Relaxed structures: Ni3In7 with Pb on 4 of 14 In sites

The cell and atoms relaxed within their starting symmetry. The learned potential PET-MAD chose the sites of any additives.

The crystal (In10Ni6Pb4), relaxed in r2SCAN:
{"group": "I4mm", "cell": {"a": 9.369, "c": 9.322}, "sites": [["In", "4b", 0, 0.5, 0.2549], ["In", "8c", 0.1552, 0.1552, 0.1575], ["In", "8d", 0, 0.2505, 0.4986], ["Ni", "2a", 0, 0, 0.3575], ["Ni", "2a", 0, 0, 0.6397], ["Ni", "8d", 0, 0.3582, 0.0078], ["Pb", "8c", 0.1676, 0.1676, 0.8343]]}
